Relaxed structures from a DFT study of interstitial Se inside the layer in free-standing monolayer WSe2 (2H) under 4% biaxial tension

They can include metastable forms and reference structures, such as a clean host or a free molecule. Learned potentials proposed many of the starting structures, and made any amorphous part.

A slab (Se73W36, charge +2), relaxed in r2SCAN+rVV10:
109
Lattice="20.5869 0 0 -10.2934 17.8287 0 0 0 19" pbc="T T F"
Se 9.033 16.575 7.479
Se -1.706 5.08 7.849
Se 15.42 5.184 7.79
Se 1.504 16.74 7.792
Se 13.849 1.909 7.934
Se -0.049 1.979 7.922
Se 3.435 1.99 7.867
Se 6.861 1.992 7.878
Se 10.309 1.986 7.884
Se 17.132 2.24 7.86
Se 1.722 4.949 7.884
Se 12.012 4.935 7.882
Se 5.149 4.956 7.877
Se 8.58 4.951 7.878
Se 3.44 7.919 7.868
Se 6.86 7.92 7.877
Se 10.283 7.919 7.876
Se -3.424 8.001 7.872
Se 0.014 7.951 7.872
Se 13.699 7.975 7.871
Se -5.145 10.908 7.869
Se -1.728 10.903 7.864
Se 1.699 10.87 7.873
Se 5.152 10.892 7.885
Se 8.572 10.888 7.867
Se 12.02 10.885 7.872
Se -6.813 13.839 7.856
Se -0.064 13.823 7.874
Se 3.324 13.796 7.852
Se 10.381 13.796 7.888
Se -3.441 13.86 7.87
Se 6.838 13.911 7.924
Se 4.909 16.727 7.862
Se -8.473 16.799 7.888
Se -5.132 16.835 7.874
Se -1.773 16.835 7.874
W 3.481 0.02 9.501
W 6.844 0.009 9.502
W 15.785 0.791 9.499
W 1.722 2.957 9.5
W 5.142 2.976 9.501
W 8.584 2.97 9.501
W 12.045 2.95 9.5
W -1.703 3.169 9.498
W 15.47 3.383 9.498
W 6.865 5.941 9.5
W 10.298 5.938 9.499
W -3.441 6.037 9.498
W 0.008 5.982 9.498
W 3.437 5.951 9.5
W 13.71 6.005 9.498
W 1.729 8.906 9.499
W 5.143 8.905 9.5
W 8.572 8.916 9.5
W 11.993 8.925 9.499
W -5.157 8.951 9.499
W -1.704 8.951 9.499
W 10.302 11.833 9.5
W -6.849 11.886 9.5
W -3.434 11.887 9.5
W -0.026 11.857 9.5
W 3.4 11.859 9.5
W 6.879 11.888 9.5
W 4.98 14.747 9.501
W -8.486 14.805 9.501
W -5.14 14.846 9.502
W -1.753 14.848 9.502
W 1.628 14.818 9.501
W 8.729 14.893 9.5
Se 7.801 17.286 9.5
W 3.089 17.597 9.501
W 10.337 17.681 9.5
W -0.062 17.81 9.501
Se 13.85 1.91 11.064
Se -0.05 1.98 11.076
Se 3.434 1.991 11.134
Se 6.861 1.993 11.124
Se 10.31 1.987 11.118
Se 17.133 2.242 11.136
Se 1.721 4.95 11.114
Se 12.013 4.936 11.116
Se 5.149 4.957 11.123
Se 8.581 4.952 11.122
Se -1.706 5.079 11.147
Se 3.439 7.919 11.13
Se 6.86 7.92 11.122
Se 10.283 7.919 11.122
Se -3.424 8 11.125
Se 0.014 7.95 11.126
Se 13.7 7.974 11.126
Se -5.145 10.907 11.131
Se -1.727 10.901 11.136
Se 1.699 10.869 11.127
Se 5.152 10.892 11.114
Se 8.572 10.888 11.133
Se 12.02 10.884 11.128
Se -6.814 13.838 11.146
Se -0.063 13.822 11.128
Se 3.324 13.795 11.149
Se 10.381 13.796 11.113
Se -3.441 13.858 11.132
Se 6.838 13.91 11.077
Se 4.91 16.729 11.138
Se -8.473 16.799 11.113
Se -5.132 16.835 11.129
Se -1.772 16.835 11.129
Se 15.42 5.184 11.206
Se 1.505 16.74 11.21
Se 9.033 16.576 11.521

A slab (Se73W36, charge +2), relaxed in r2SCAN+rVV10:
109
Lattice="20.5869 0 0 -10.2934 17.8287 0 0 0 19" pbc="T T F"
Se -0.145 2.386 7.796
Se -1.759 5.248 7.802
Se -8.325 16.584 7.843
Se 4.931 16.734 7.791
Se -4.999 16.782 7.833
Se 17.227 1.913 7.931
Se 3.482 1.981 7.905
Se 6.894 1.989 7.876
Se 10.304 1.992 7.871
Se 13.732 1.987 7.881
Se 5.163 4.967 7.874
Se 8.587 4.958 7.877
Se 12.008 4.954 7.878
Se 15.429 4.954 7.879
Se 1.724 5.067 7.859
Se 3.447 7.948 7.875
Se 6.872 7.922 7.872
Se 10.291 7.918 7.872
Se 13.711 7.924 7.875
Se -3.463 8.004 7.869
Se 0.014 8.019 7.867
Se -5.126 10.882 7.861
Se -1.707 10.916 7.868
Se 1.711 10.906 7.865
Se 5.136 10.873 7.869
Se 8.578 10.881 7.882
Se 12.011 10.878 7.876
Se -6.75 13.77 7.873
Se -3.376 13.841 7.867
Se 3.375 13.818 7.871
Se 6.782 13.808 7.872
Se 0.001 13.86 7.864
Se 10.266 13.861 7.897
Se -1.686 16.834 7.872
Se 1.663 16.831 7.873
Se 8.369 16.76 7.876
W 10.284 0.013 9.5
Se 1.125 0.539 9.5
W 19.15 0.843 9.5
W 5.202 2.996 9.5
W 8.6 2.977 9.5
W 12.013 2.972 9.5
W 15.454 2.968 9.5
W 1.699 3.141 9.5
W -1.761 3.432 9.5
W 10.296 5.946 9.5
W 13.723 5.946 9.5
W -3.475 6.047 9.5
W 3.445 5.976 9.5
W 6.871 5.951 9.5
W -0.009 6.073 9.5
W 5.16 8.913 9.5
W 8.58 8.902 9.5
W 12 8.906 9.5
W 15.421 8.94 9.5
W -1.72 8.963 9.5
W 1.73 8.955 9.5
W -6.823 11.822 9.5
W -3.417 11.876 9.5
W 0.004 11.895 9.5
W 3.415 11.856 9.5
W 6.834 11.851 9.5
W 10.298 11.877 9.5
W -8.46 14.726 9.5
W -5.056 14.827 9.5
W -1.688 14.848 9.5
W 1.685 14.842 9.5
W 5.057 14.819 9.5
W 8.473 14.773 9.5
W 6.512 17.591 9.5
W -6.638 17.691 9.5
W -3.384 17.819 9.5
W 3.369 17.809 9.5
Se 17.227 1.914 11.07
Se 3.482 1.982 11.095
Se 6.894 1.989 11.124
Se 10.304 1.992 11.129
Se 13.732 1.987 11.118
Se 5.163 4.967 11.126
Se 8.587 4.958 11.123
Se 12.008 4.954 11.121
Se 15.429 4.954 11.12
Se 1.724 5.067 11.141
Se 3.447 7.948 11.125
Se 6.872 7.922 11.128
Se 10.291 7.918 11.127
Se 13.711 7.924 11.124
Se -3.463 8.004 11.131
Se 0.014 8.019 11.133
Se -5.126 10.882 11.138
Se -1.707 10.916 11.131
Se 1.711 10.906 11.135
Se 5.136 10.873 11.131
Se 8.578 10.881 11.118
Se 12.011 10.878 11.123
Se -6.75 13.77 11.127
Se -3.376 13.841 11.133
Se 3.375 13.818 11.129
Se 6.782 13.808 11.128
Se 0.001 13.86 11.136
Se 10.266 13.861 11.103
Se -1.686 16.834 11.128
Se 1.663 16.831 11.127
Se 8.369 16.76 11.124
Se -0.145 2.387 11.204
Se -1.759 5.248 11.198
Se -8.325 16.584 11.157
Se 4.931 16.735 11.209
Se -4.998 16.781 11.167

A slab (Se73W36, charge +2, net moment 2 μB), relaxed in r2SCAN+rVV10:
109
Lattice="20.5869 0 0 -10.2934 17.8287 0 0 0 19" pbc="T T F"
Se -0.138 2.361 7.801
Se -1.756 5.241 7.8
Se -8.312 16.612 7.804
Se 4.936 16.73 7.791
Se -4.993 16.791 7.83
Se 17.23 1.908 7.932
Se 3.489 1.993 7.902
Se 6.902 1.991 7.874
Se 10.309 1.994 7.872
Se 13.737 1.987 7.881
Se 5.166 4.97 7.876
Se 8.591 4.96 7.874
Se 12.012 4.956 7.879
Se 15.433 4.956 7.881
Se 1.724 5.062 7.859
Se 3.444 7.948 7.873
Se 6.871 7.921 7.871
Se 10.294 7.921 7.875
Se 13.713 7.926 7.87
Se -3.467 8.008 7.872
Se 0.009 8.018 7.868
Se -5.144 10.899 7.869
Se -1.713 10.919 7.865
Se 1.705 10.906 7.865
Se 5.132 10.871 7.871
Se 8.57 10.878 7.874
Se 12.003 10.883 7.879
Se -6.76 13.804 7.851
Se -3.384 13.848 7.871
Se 3.374 13.817 7.87
Se 6.778 13.803 7.862
Se -0.004 13.862 7.866
Se 10.283 13.858 7.898
Se -1.68 16.837 7.87
Se 1.668 16.831 7.873
Se 8.38 16.753 7.881
W 10.289 0.014 9.5
Se 1.148 0.473 9.499
W 19.156 0.836 9.499
W 5.209 2.997 9.5
W 8.604 2.982 9.5
W 12.02 2.972 9.5
W 15.455 2.968 9.5
W 1.707 3.133 9.499
W -1.755 3.424 9.499
W 10.298 5.946 9.5
W -3.468 6.045 9.5
W 3.442 5.978 9.499
W 6.878 5.952 9.5
W 13.724 5.952 9.5
W -0.012 6.069 9.499
W 5.157 8.909 9.499
W 8.576 8.907 9.5
W 12.009 8.905 9.5
W 15.41 8.945 9.5
W -1.724 8.97 9.5
W 1.728 8.953 9.499
W 6.838 11.85 9.5
W -6.845 11.868 9.499
W -3.419 11.881 9.5
W -0.004 11.894 9.5
W 3.409 11.857 9.5
W 10.282 11.867 9.5
W -8.461 14.708 9.5
W 8.462 14.749 9.5
W -5.074 14.839 9.5
W 1.686 14.841 9.5
W 5.059 14.813 9.5
W -1.691 14.856 9.5
W 6.516 17.581 9.5
W -6.614 17.711 9.5
W -3.375 17.822 9.5
W 3.375 17.808 9.5
Se 17.232 1.91 11.067
Se 3.488 1.993 11.098
Se 6.901 1.991 11.126
Se 10.309 1.994 11.128
Se 13.737 1.987 11.12
Se 5.166 4.97 11.123
Se 8.591 4.96 11.125
Se 12.012 4.956 11.121
Se 15.433 4.956 11.119
Se 1.724 5.061 11.139
Se 3.444 7.948 11.126
Se 6.871 7.921 11.128
Se 10.294 7.921 11.124
Se 13.713 7.926 11.129
Se -3.467 8.008 11.127
Se 0.009 8.018 11.13
Se -5.144 10.899 11.13
Se -1.713 10.919 11.135
Se 1.706 10.905 11.134
Se 5.132 10.871 11.128
Se 8.57 10.878 11.125
Se 12.003 10.883 11.12
Se -6.76 13.803 11.149
Se -3.384 13.847 11.129
Se 3.374 13.817 11.129
Se 6.779 13.802 11.137
Se -0.004 13.861 11.134
Se 10.283 13.857 11.101
Se -1.68 16.837 11.13
Se 1.668 16.831 11.127
Se 8.381 16.753 11.119
Se -0.137 2.36 11.197
Se -1.755 5.241 11.199
Se -8.312 16.611 11.196
Se 4.936 16.73 11.209
Se -4.993 16.79 11.171

A slab (Se73W36), relaxed in r2SCAN+rVV10:
109
Lattice="20.5869 0 0 -10.2934 17.8287 0 0 0 19" pbc="T T F"
Se 9.078 16.552 7.475
Se 15.421 5.201 7.804
Se 1.493 16.734 7.804
Se -0.05 1.937 7.93
Se 13.857 1.907 7.941
Se 3.428 1.988 7.881
Se 6.865 1.991 7.88
Se 10.317 1.981 7.886
Se 17.136 2.261 7.873
Se 1.706 4.95 7.892
Se 12.022 4.935 7.886
Se 5.147 4.956 7.881
Se 8.584 4.951 7.884
Se -1.712 5.086 7.864
Se 3.436 7.923 7.881
Se 6.861 7.925 7.881
Se 10.287 7.919 7.88
Se -3.422 8.015 7.87
Se 0.009 7.959 7.873
Se 13.706 7.983 7.873
Se -5.141 10.909 7.869
Se -1.73 10.906 7.866
Se 1.691 10.873 7.873
Se 5.145 10.908 7.892
Se 8.571 10.897 7.881
Se 12.031 10.879 7.87
Se -6.799 13.832 7.859
Se -0.073 13.816 7.87
Se 3.319 13.8 7.864
Se 10.408 13.782 7.888
Se -3.439 13.857 7.869
Se 6.877 13.934 7.93
Se 4.897 16.718 7.873
Se -8.446 16.783 7.887
Se -5.12 16.83 7.87
Se -1.775 16.827 7.873
W 3.5 0 9.501
W 6.847 0.004 9.501
W 15.793 0.788 9.504
W 12.059 2.944 9.5
W 1.702 2.954 9.502
W 5.148 2.976 9.501
W 8.589 2.967 9.501
W -1.705 3.16 9.503
W 15.474 3.379 9.502
W 3.431 5.944 9.502
W 6.865 5.943 9.501
W 10.304 5.938 9.501
W 0 6.002 9.502
W 13.71 6.024 9.501
W -3.446 6.071 9.502
W 1.716 8.916 9.502
W 5.147 8.916 9.502
W 8.576 8.914 9.501
W 11.999 8.928 9.501
W -5.149 8.959 9.501
W -1.705 8.958 9.501
W 10.329 11.829 9.501
W -6.841 11.877 9.501
W -3.435 11.889 9.501
W -0.031 11.857 9.501
W 3.381 11.859 9.502
W 6.872 11.909 9.502
W -8.467 14.795 9.502
W -5.127 14.845 9.501
W -1.754 14.839 9.501
W 1.599 14.809 9.502
W 4.991 14.756 9.503
W 8.765 14.881 9.501
Se 7.8 17.292 9.501
W 3.098 17.598 9.502
W 10.37 17.657 9.501
W -0.075 17.803 9.501
Se -0.05 1.937 11.073
Se 13.854 1.908 11.061
Se 3.428 1.988 11.122
Se 6.865 1.991 11.121
Se 10.317 1.981 11.115
Se 17.134 2.263 11.135
Se 1.706 4.95 11.112
Se 12.022 4.935 11.115
Se 5.147 4.956 11.121
Se 8.584 4.95 11.117
Se -1.712 5.087 11.141
Se 3.436 7.923 11.123
Se 6.861 7.924 11.121
Se 10.287 7.919 11.121
Se -3.422 8.015 11.132
Se 0.009 7.959 11.131
Se 13.705 7.983 11.128
Se -5.141 10.909 11.133
Se -1.731 10.906 11.136
Se 1.691 10.873 11.131
Se 5.146 10.907 11.112
Se 8.571 10.897 11.122
Se 12.031 10.879 11.132
Se -6.799 13.832 11.144
Se -0.073 13.816 11.132
Se 3.319 13.799 11.14
Se 10.407 13.783 11.115
Se -3.439 13.857 11.133
Se 6.877 13.934 11.073
Se 4.895 16.719 11.135
Se -8.446 16.784 11.115
Se -5.119 16.83 11.132
Se -1.775 16.827 11.128
Se 15.42 5.201 11.199
Se 1.492 16.734 11.199
Se 9.077 16.552 11.525

A slab (Se73W36, net moment 2 μB), relaxed in r2SCAN+rVV10:
109
Lattice="20.5869 0 0 -10.2934 17.8287 0 0 0 19" pbc="T T F"
Se 9.077 16.55 7.467
Se -1.711 5.109 7.846
Se 15.426 5.191 7.805
Se 3.299 13.785 7.847
Se 1.504 16.731 7.804
Se -0.051 1.937 7.943
Se 13.857 1.905 7.943
Se 3.427 1.992 7.878
Se 6.865 1.992 7.882
Se 10.317 1.98 7.889
Se 17.144 2.242 7.877
Se 8.583 4.95 7.885
Se 12.022 4.933 7.889
Se 1.707 4.955 7.89
Se 5.146 4.956 7.884
Se 3.434 7.923 7.881
Se 6.859 7.923 7.884
Se 10.286 7.916 7.882
Se -3.427 8.016 7.873
Se 0.008 7.962 7.875
Se 13.705 7.976 7.877
Se -5.141 10.908 7.871
Se -1.732 10.905 7.87
Se 1.687 10.87 7.875
Se 5.14 10.902 7.89
Se 8.566 10.893 7.878
Se 12.028 10.876 7.875
Se -6.795 13.828 7.857
Se -0.077 13.817 7.873
Se 10.413 13.779 7.887
Se -3.439 13.856 7.871
Se 6.875 13.932 7.943
Se 4.917 16.717 7.877
Se -8.441 16.778 7.886
Se -5.119 16.832 7.875
Se -1.769 16.83 7.877
W 3.495 0.007 9.502
W 6.852 0.006 9.503
W 15.808 0.779 9.501
W 12.056 2.945 9.502
W 1.711 2.964 9.502
W 5.146 2.974 9.503
W 8.589 2.967 9.503
W -1.696 3.214 9.502
W 15.482 3.374 9.502
W 3.429 5.946 9.503
W 6.864 5.942 9.503
W 10.303 5.936 9.503
W 0.001 6.005 9.503
W 13.714 6.012 9.503
W -3.444 6.071 9.503
W 1.715 8.915 9.504
W 5.143 8.915 9.503
W 8.575 8.913 9.503
W 11.998 8.921 9.503
W -5.153 8.958 9.503
W -1.709 8.957 9.504
W 10.319 11.827 9.502
W -6.84 11.878 9.503
W -3.437 11.889 9.503
W -0.033 11.86 9.504
W 3.379 11.854 9.503
W 6.867 11.893 9.502
W 4.949 14.72 9.502
W -8.459 14.789 9.502
W -5.128 14.842 9.502
W -1.756 14.841 9.503
W 1.599 14.806 9.503
W 8.78 14.89 9.501
Se 7.817 17.281 9.498
W 3.105 17.591 9.502
W 10.368 17.637 9.5
W -0.064 17.803 9.503
Se -0.052 1.935 11.059
Se 13.857 1.904 11.06
Se 3.427 1.992 11.126
Se 6.865 1.992 11.124
Se 10.318 1.98 11.116
Se 17.144 2.241 11.127
Se 8.583 4.95 11.12
Se 12.022 4.933 11.117
Se 1.707 4.954 11.115
Se 5.146 4.955 11.122
Se 3.434 7.922 11.126
Se 6.86 7.923 11.122
Se 10.286 7.917 11.124
Se -3.427 8.016 11.134
Se 0.008 7.962 11.132
Se 13.704 7.976 11.129
Se -5.142 10.908 11.135
Se -1.732 10.905 11.137
Se 1.687 10.87 11.132
Se 5.141 10.902 11.116
Se 8.566 10.894 11.126
Se 12.027 10.876 11.129
Se -6.796 13.829 11.148
Se -0.077 13.818 11.134
Se 10.412 13.78 11.116
Se -3.439 13.857 11.135
Se 6.876 13.934 11.06
Se 4.918 16.718 11.128
Se -8.443 16.779 11.116
Se -5.12 16.832 11.129
Se -1.77 16.83 11.129
Se -1.711 5.108 11.16
Se 15.426 5.19 11.201
Se 3.3 13.786 11.159
Se 1.505 16.732 11.201
Se 9.077 16.55 11.533

A slab (Se73W36, charge +1, net moment 1 μB), relaxed in r2SCAN+rVV10:
109
Lattice="20.5869 0 0 -10.2934 17.8287 0 0 0 19" pbc="T T F"
Se 9.056 16.564 7.471
Se 15.421 5.193 7.799
Se 1.499 16.736 7.799
Se 13.85 1.909 7.937
Se -0.049 1.956 7.926
Se 3.431 1.99 7.874
Se 6.863 1.992 7.88
Se 10.312 1.983 7.885
Se 17.132 2.25 7.866
Se 1.714 4.949 7.888
Se 12.017 4.936 7.886
Se 5.148 4.956 7.88
Se 8.582 4.951 7.882
Se -1.71 5.084 7.856
Se 3.438 7.921 7.875
Se 6.861 7.922 7.88
Se 10.285 7.919 7.879
Se -3.423 8.009 7.872
Se 0.012 7.954 7.874
Se 13.703 7.979 7.874
Se -5.142 10.908 7.87
Se -1.728 10.903 7.866
Se 1.696 10.871 7.874
Se 5.149 10.9 7.888
Se 8.571 10.893 7.874
Se 12.026 10.882 7.872
Se -6.805 13.834 7.856
Se -0.07 13.818 7.872
Se 3.321 13.798 7.856
Se 10.397 13.789 7.887
Se -3.44 13.858 7.87
Se 6.861 13.924 7.927
Se 4.902 16.725 7.867
Se -8.458 16.79 7.888
Se -5.126 16.832 7.872
Se -1.774 16.831 7.874
W 3.49 0.01 9.501
W 6.846 0.006 9.501
W 15.791 0.789 9.501
W 12.051 2.948 9.501
W 1.713 2.956 9.5
W 5.145 2.977 9.501
W 8.586 2.969 9.502
W -1.704 3.166 9.501
W 15.473 3.379 9.5
W 3.434 5.947 9.501
W 6.865 5.943 9.501
W 10.301 5.939 9.501
W 0.005 5.99 9.501
W 13.71 6.015 9.501
W -3.444 6.057 9.501
W 1.723 8.911 9.501
W 5.146 8.911 9.501
W 8.573 8.915 9.501
W 11.996 8.927 9.501
W -5.153 8.955 9.501
W -1.704 8.954 9.501
W 10.315 11.831 9.501
W -6.844 11.882 9.501
W -3.434 11.888 9.502
W -0.028 11.858 9.501
W 3.393 11.859 9.501
W 6.875 11.897 9.5
W -8.474 14.798 9.501
W -5.134 14.845 9.501
W -1.754 14.844 9.502
W 1.61 14.813 9.501
W 4.984 14.751 9.501
W 8.752 14.892 9.5
Se 7.804 17.285 9.5
W 3.095 17.598 9.5
W 10.35 17.663 9.5
W -0.069 17.807 9.501
Se 13.851 1.909 11.062
Se -0.049 1.955 11.074
Se 3.43 1.99 11.128
Se 6.862 1.992 11.123
Se 10.313 1.983 11.116
Se 17.133 2.251 11.135
Se 1.714 4.949 11.114
Se 12.018 4.936 11.116
Se 5.148 4.956 11.123
Se 8.582 4.951 11.121
Se -1.709 5.083 11.145
Se 3.438 7.921 11.127
Se 6.86 7.923 11.123
Se 10.285 7.92 11.123
Se -3.423 8.009 11.131
Se 0.012 7.954 11.129
Se 13.702 7.979 11.129
Se -5.143 10.908 11.133
Se -1.728 10.903 11.137
Se 1.697 10.871 11.129
Se 5.15 10.9 11.114
Se 8.571 10.893 11.128
Se 12.025 10.882 11.13
Se -6.805 13.835 11.146
Se -0.069 13.819 11.131
Se 3.321 13.797 11.145
Se 10.396 13.789 11.113
Se -3.44 13.858 11.133
Se 6.861 13.925 11.074
Se 4.902 16.726 11.136
Se -8.459 16.79 11.113
Se -5.126 16.833 11.13
Se -1.774 16.831 11.129
Se 15.421 5.192 11.203
Se 1.499 16.736 11.202
Se 9.057 16.563 11.529

A slab (Se73W36, charge +1, net moment 1 μB), relaxed in r2SCAN+rVV10:
109
Lattice="20.5869 0 0 -10.2934 17.8287 0 0 0 19" pbc="T T F"
Se -0.16 2.405 7.793
Se 1.714 5.088 7.85
Se -1.766 5.261 7.805
Se -8.32 16.574 7.812
Se 4.953 16.737 7.798
Se -5 16.771 7.834
Se 17.233 1.912 7.937
Se 3.472 1.979 7.915
Se 6.885 1.983 7.88
Se 10.303 1.99 7.874
Se 13.738 1.987 7.884
Se 5.152 4.968 7.877
Se 8.58 4.955 7.879
Se 12.007 4.953 7.88
Se 15.43 4.957 7.881
Se 6.867 7.924 7.873
Se 10.288 7.918 7.874
Se 13.71 7.924 7.875
Se -3.466 8.014 7.869
Se 0.009 8.031 7.865
Se 3.442 7.956 7.874
Se -5.129 10.887 7.862
Se -1.706 10.922 7.866
Se 1.711 10.913 7.865
Se 5.133 10.877 7.868
Se 8.572 10.884 7.881
Se 12.008 10.878 7.878
Se -6.749 13.775 7.872
Se -3.372 13.839 7.866
Se 3.38 13.823 7.871
Se 6.786 13.812 7.869
Se 0.004 13.864 7.865
Se 10.289 13.859 7.902
Se -1.684 16.834 7.875
Se 1.674 16.833 7.876
Se 8.41 16.768 7.886
W 10.291 0.012 9.501
Se 1.228 0.608 9.501
W 19.189 0.854 9.501
W 5.193 2.995 9.501
W 8.594 2.974 9.5
W 12.015 2.971 9.5
W 15.459 2.97 9.501
W 1.675 3.174 9.499
W -1.768 3.44 9.5
W 10.292 5.944 9.499
W 13.721 5.948 9.499
W 3.433 5.986 9.498
W 6.864 5.951 9.499
W -3.479 6.06 9.5
W -0.015 6.09 9.499
W 5.154 8.918 9.498
W 8.577 8.905 9.499
W 11.999 8.903 9.498
W 15.416 8.944 9.498
W -1.722 8.973 9.498
W 1.726 8.963 9.498
W -6.825 11.828 9.498
W -3.414 11.877 9.499
W 0.004 11.899 9.499
W 3.416 11.863 9.499
W 6.83 11.854 9.499
W 10.293 11.871 9.499
W -8.454 14.717 9.503
W -5.05 14.818 9.501
W -1.685 14.847 9.5
W 1.691 14.843 9.5
W 5.06 14.819 9.501
W 8.48 14.762 9.501
W 6.546 17.59 9.502
W -6.644 17.658 9.505
W -3.385 17.813 9.502
W 3.382 17.81 9.501
Se 17.234 1.914 11.066
Se 3.469 1.983 11.089
Se 6.885 1.984 11.123
Se 10.303 1.991 11.127
Se 13.738 1.988 11.118
Se 5.152 4.969 11.122
Se 8.58 4.956 11.12
Se 12.006 4.954 11.119
Se 15.43 4.958 11.119
Se 1.714 5.088 11.147
Se 6.867 7.924 11.124
Se 10.288 7.918 11.123
Se 13.709 7.925 11.123
Se -3.466 8.015 11.129
Se 0.009 8.031 11.132
Se 3.442 7.956 11.122
Se -5.129 10.886 11.135
Se -1.706 10.921 11.131
Se 1.711 10.913 11.132
Se 5.133 10.876 11.13
Se 8.572 10.883 11.117
Se 12.008 10.877 11.119
Se -6.747 13.771 11.129
Se -3.371 13.838 11.134
Se 3.379 13.822 11.129
Se 6.786 13.811 11.132
Se 0.004 13.863 11.135
Se 10.288 13.857 11.101
Se -1.682 16.833 11.127
Se 1.674 16.832 11.125
Se 8.41 16.768 11.118
Se -0.156 2.405 11.207
Se -1.765 5.262 11.195
Se -8.316 16.565 11.199
Se 4.952 16.736 11.205
Se -4.998 16.77 11.172

A slab (Se73W36, charge +2), relaxed in HSE06:
109
Lattice="20.5122 0 0 -10.2561 17.7641 0 0 0 19" pbc="T T F"
Se 9.012 16.508 7.494
Se 15.37 5.172 7.799
Se 1.497 16.671 7.798
Se 13.814 1.893 7.943
Se -0.043 1.976 7.928
Se 3.43 1.979 7.871
Se 6.842 1.981 7.883
Se 10.278 1.975 7.89
Se 17.074 2.241 7.872
Se 1.721 4.929 7.892
Se 5.137 4.936 7.882
Se 8.555 4.929 7.884
Se 11.975 4.915 7.89
Se -1.697 5.066 7.854
Se 0.018 7.921 7.878
Se 3.432 7.887 7.874
Se 6.84 7.887 7.882
Se 10.251 7.888 7.883
Se 13.655 7.946 7.878
Se -3.408 7.975 7.878
Se 1.695 10.826 7.878
Se 5.138 10.848 7.891
Se 8.547 10.843 7.871
Se 11.981 10.843 7.878
Se -5.122 10.867 7.874
Se -1.718 10.86 7.868
Se 3.311 13.739 7.853
Se 10.35 13.743 7.893
Se -6.782 13.784 7.858
Se -3.426 13.805 7.874
Se -0.064 13.766 7.877
Se 6.813 13.853 7.927
Se -8.435 16.732 7.892
Se 4.886 16.66 7.872
Se -5.109 16.77 7.877
Se -1.764 16.768 7.877
W 3.473 0.015 9.502
W 6.824 0.003 9.502
W 15.732 0.785 9.5
W 1.724 2.942 9.502
W 12.006 2.937 9.503
W 5.129 2.962 9.502
W 8.559 2.956 9.502
W -1.688 3.165 9.501
W 15.417 3.373 9.502
W 3.43 5.926 9.502
W 6.847 5.916 9.502
W 10.266 5.913 9.503
W -3.421 6.022 9.502
W 0.01 5.961 9.502
W 13.665 5.986 9.503
W -5.135 8.919 9.503
W -1.694 8.919 9.502
W 1.727 8.871 9.502
W 5.129 8.869 9.502
W 8.545 8.881 9.502
W 11.955 8.892 9.503
W -6.819 11.841 9.502
W -3.417 11.842 9.502
W -0.024 11.81 9.502
W 3.389 11.814 9.501
W 6.861 11.839 9.501
W 10.27 11.788 9.502
W -8.447 14.746 9.501
W 4.961 14.683 9.501
W -5.118 14.788 9.502
W -1.745 14.79 9.502
W 1.62 14.755 9.501
W 8.7 14.829 9.501
Se 7.788 17.216 9.5
W 3.077 17.528 9.501
W 10.31 17.617 9.501
W -0.061 17.74 9.502
Se 13.814 1.892 11.061
Se -0.043 1.976 11.074
Se 3.43 1.979 11.133
Se 6.841 1.981 11.121
Se 10.277 1.974 11.115
Se 17.074 2.241 11.129
Se 1.721 4.929 11.112
Se 5.136 4.936 11.122
Se 8.555 4.929 11.121
Se 11.975 4.916 11.116
Se -1.696 5.065 11.15
Se 0.018 7.921 11.126
Se 3.432 7.887 11.129
Se 6.84 7.887 11.122
Se 10.251 7.888 11.122
Se 13.655 7.947 11.128
Se -3.407 7.975 11.127
Se 1.696 10.826 11.125
Se 5.138 10.848 11.111
Se 8.547 10.844 11.133
Se 11.981 10.843 11.127
Se -5.122 10.867 11.131
Se -1.718 10.86 11.136
Se 3.311 13.739 11.149
Se 10.351 13.744 11.11
Se -6.783 13.785 11.145
Se -3.426 13.805 11.13
Se -0.063 13.766 11.126
Se 6.813 13.853 11.074
Se -8.436 16.732 11.11
Se 4.887 16.659 11.129
Se -5.109 16.77 11.127
Se -1.764 16.768 11.127
Se 15.37 5.171 11.206
Se 1.498 16.67 11.206
Se 9.009 16.51 11.506
